Relaxed structures from a DFT study of the reaction CH3* + H* → CH4(g) (recombinative desorption) at two bonded surface atoms (Ge-CH3 and Ge-H) on otherwise H-covered Si(110)

They can include metastable forms and reference structures, such as a clean host or a free molecule. Learned potentials proposed many of the starting structures, and made any amorphous part.

A slab (CGe2H26Si58), relaxed in r2SCAN+rVV10 with the first 24 atoms held:
87
Lattice="11.5311 0 0 0 10.8716 0 0 0 25" pbc="T T F"
H 0 0.499 6
H 3.844 0.499 6
H 7.687 0.499 6
H 1.922 3.578 6
H 5.766 3.578 6
H 9.609 3.578 6
H 0 5.934 6
H 3.844 5.934 6
H 7.687 5.934 6
H 1.922 9.014 6
H 5.766 9.014 6
H 9.609 9.014 6
Si 0 1.359 7.217
Si 3.844 1.359 7.217
Si 7.687 1.359 7.217
Si 1.922 2.718 7.217
Si 5.766 2.718 7.217
Si 9.609 2.718 7.217
Si 0 6.795 7.217
Si 3.844 6.795 7.217
Si 7.687 6.795 7.217
Si 1.922 8.154 7.217
Si 5.766 8.154 7.217
Si 9.609 8.154 7.217
Si 0 0.001 9.129
Si 3.845 0.002 9.131
Si 7.685 0.002 9.131
Si 1.924 4.077 9.13
Si 5.765 4.074 9.138
Si 9.607 4.077 9.128
Si -0.001 5.43 9.126
Si 3.845 5.434 9.13
Si 7.686 5.433 9.129
Si 1.922 9.515 9.128
Si 5.765 9.514 9.13
Si 9.609 9.517 9.127
Si 0 1.367 11.043
Si 9.606 2.72 11.048
Si 3.842 6.792 11.048
Si 7.69 6.795 11.044
Si 11.528 6.789 11.04
Si 1.917 8.146 11.038
Si 5.766 8.148 11.045
Si 9.612 8.151 11.039
Si 3.846 1.36 11.052
Si 7.684 1.363 11.05
Si 1.924 2.72 11.051
Si 5.765 2.725 11.071
Si 1.911 9.51 12.948
Si 3.839 10.846 12.949
Si 0.001 0.01 12.959
Si 1.92 4.08 12.971
Si 5.768 4.089 12.997
Si 9.606 4.077 12.969
Si 3.842 5.44 12.975
Si 7.689 5.444 12.969
Si 11.528 5.437 12.965
Si 5.767 9.501 12.965
Si 9.617 9.518 12.95
Si 7.689 10.861 12.958
Ge 3.82 1.335 14.899
Si 7.715 1.332 14.876
Si 11.525 1.368 14.877
Si 1.895 2.722 14.886
Si 9.607 2.703 14.875
Si 3.827 6.822 14.875
Si 7.706 6.824 14.871
Si 11.529 6.81 14.872
Si 5.766 8.144 14.885
Si 1.909 8.163 14.867
Si 9.62 8.168 14.866
Ge 5.795 2.725 14.969
H 3.792 0.433 16.146
H 7.741 0.458 16.09
H 11.526 0.491 16.088
H 1.894 3.596 16.099
H 9.597 3.572 16.093
H 11.526 5.942 16.089
H 3.785 5.96 16.095
H 7.753 5.96 16.09
H 1.904 9.04 16.077
H 5.767 9.026 16.092
H 9.624 9.042 16.078
H 5.789 4.804 16.492
C 5.792 3.733 16.671
H 4.902 3.466 17.241
H 6.68 3.471 17.245
